Relaxed structures from a DFT study of these cases:
- As in place of one W atom in the top plane of the W(110) surface
- As in place of one W atom 2.2 Å below the W(110) surface
- As in place of one W atom 4.4 Å below the W(110) surface

They can include metastable forms, forms that only their symmetry keeps from distorting, and reference structures, such as a clean host or a free molecule. Many lattices were held, and may come from another functional. Learned potentials proposed many of the starting structures, and made any amorphous part.

A slab (1 As and 47 W atoms), relaxed in rev-vdW-DF2 with the first 16 atoms held:
48
Lattice="7.7703 0 0 -2.5901 7.3259 0 0 0 24.7" pbc="T T F"
W 0 0 5.5
W 2.59 0.916 5.5
W 5.18 1.831 5.5
W 0 2.747 5.5
W 2.59 3.663 5.5
W 5.18 4.579 5.5
W 0 5.494 5.5
W 2.59 6.41 5.5
W 3.885 0 7.743
W 6.475 0.916 7.743
W 1.295 1.831 7.743
W 3.885 2.747 7.743
W -1.295 3.663 7.743
W 1.295 4.579 7.743
W 3.885 5.494 7.743
W -1.295 6.41 7.743
W 0 0 9.991
W 2.589 0.915 9.986
W 5.178 1.832 9.985
W 0 2.747 9.995
W 2.592 3.662 9.985
W 5.181 4.579 9.986
W 0 5.494 9.991
W 2.59 6.41 9.995
W 3.889 0.002 12.224
W 6.482 0.911 12.233
W 1.296 1.835 12.224
W 3.885 2.747 12.231
W 6.475 3.659 12.224
W 1.289 4.583 12.233
W 3.882 5.493 12.224
W -1.295 6.41 12.226
W 2.582 0.904 14.469
W 5.188 1.826 14.476
W 0 2.747 14.493
W 2.582 3.668 14.477
W 5.189 4.59 14.468
W 0 5.495 14.479
W 2.59 6.41 14.493
W -2.589 7.325 14.479
W 3.883 0.031 16.62
W 1.325 1.839 16.62
W 3.885 2.747 16.632
W 6.445 3.655 16.619
W 3.889 5.463 16.62
W 6.454 0.931 16.654
W 1.317 4.564 16.654
As -1.292 6.409 16.928

A slab (1 As and 47 W atoms), relaxed in rev-vdW-DF2 with the first 16 atoms held:
48
Lattice="7.7703 0 0 -2.5901 7.3259 0 0 0 24.7" pbc="T T F"
W 0 0 5.5
W 2.59 0.916 5.5
W 5.18 1.831 5.5
W 0 2.747 5.5
W 2.59 3.663 5.5
W 5.18 4.579 5.5
W 0 5.494 5.5
W 2.59 6.41 5.5
W 3.885 0 7.743
W 6.475 0.916 7.743
W 1.295 1.831 7.743
W 3.885 2.747 7.743
W -1.295 3.663 7.743
W 1.295 4.579 7.743
W 3.885 5.494 7.743
W -1.295 6.41 7.743
W 0 0.004 9.984
W 2.59 0.916 9.996
W 5.181 1.828 9.984
W -0.005 2.751 9.995
W 2.586 3.662 9.984
W 5.18 4.579 9.99
W 0.004 5.495 9.984
W 2.595 6.407 9.995
W 3.881 0.003 12.211
W 6.475 0.916 12.232
W 1.299 1.829 12.211
W 3.879 2.739 12.22
W -1.289 3.659 12.216
W 1.295 4.579 12.232
W 3.88 5.498 12.216
W -1.289 6.419 12.22
W 0.011 0.022 14.476
W 2.59 0.916 14.481
W 5.169 1.81 14.476
W 0.02 2.733 14.473
W 2.573 3.645 14.476
As 5.181 4.579 14.479
W 0.017 5.512 14.476
W 2.57 6.424 14.473
W 6.475 0.916 16.633
W 3.864 2.718 16.616
W -1.246 3.629 16.62
W 1.295 4.579 16.633
W 3.837 5.529 16.62
W -1.274 6.44 16.616
W 3.864 0.015 16.704
W 1.317 1.816 16.704

A slab (1 As and 47 W atoms), relaxed in rev-vdW-DF2 with the first 16 atoms held:
48
Lattice="7.7703 0 0 -2.5901 7.3259 0 0 0 24.7" pbc="T T F"
W 0 0 5.5
W 2.59 0.916 5.5
W 5.18 1.831 5.5
W 0 2.747 5.5
W 2.59 3.663 5.5
W 5.18 4.579 5.5
W 0 5.494 5.5
W 2.59 6.41 5.5
W 3.885 0 7.743
W 6.475 0.916 7.743
W 1.295 1.831 7.743
W 3.885 2.747 7.743
W -1.295 3.663 7.743
W 1.295 4.579 7.743
W 3.885 5.494 7.743
W -1.295 6.41 7.743
W 7.755 0.011 9.97
W 2.593 0.92 9.984
W 5.177 1.834 9.977
W 0 2.747 10.003
W 2.593 3.661 9.977
W 5.177 4.575 9.984
W 0.015 5.484 9.97
W 2.59 6.41 10.003
As -1.295 6.41 12.139
W 3.884 0.008 12.224
W 6.445 0.937 12.231
W 1.303 1.833 12.224
W 3.885 2.747 12.226
W 6.467 3.661 12.224
W 1.325 4.558 12.231
W 3.886 5.486 12.224
W 7.759 0.008 14.479
W 2.595 0.923 14.494
W 5.175 1.835 14.482
W 0 2.747 14.466
W 2.595 3.659 14.482
W 5.175 4.572 14.494
W 0.011 5.487 14.479
W 2.59 6.41 14.466
W 6.495 0.902 16.631
W 1.287 1.832 16.646
W 3.885 2.748 16.624
W -1.288 3.663 16.646
W 1.274 4.593 16.631
W 3.882 5.501 16.646
W -1.296 6.411 16.639
W 1.298 7.319 16.646
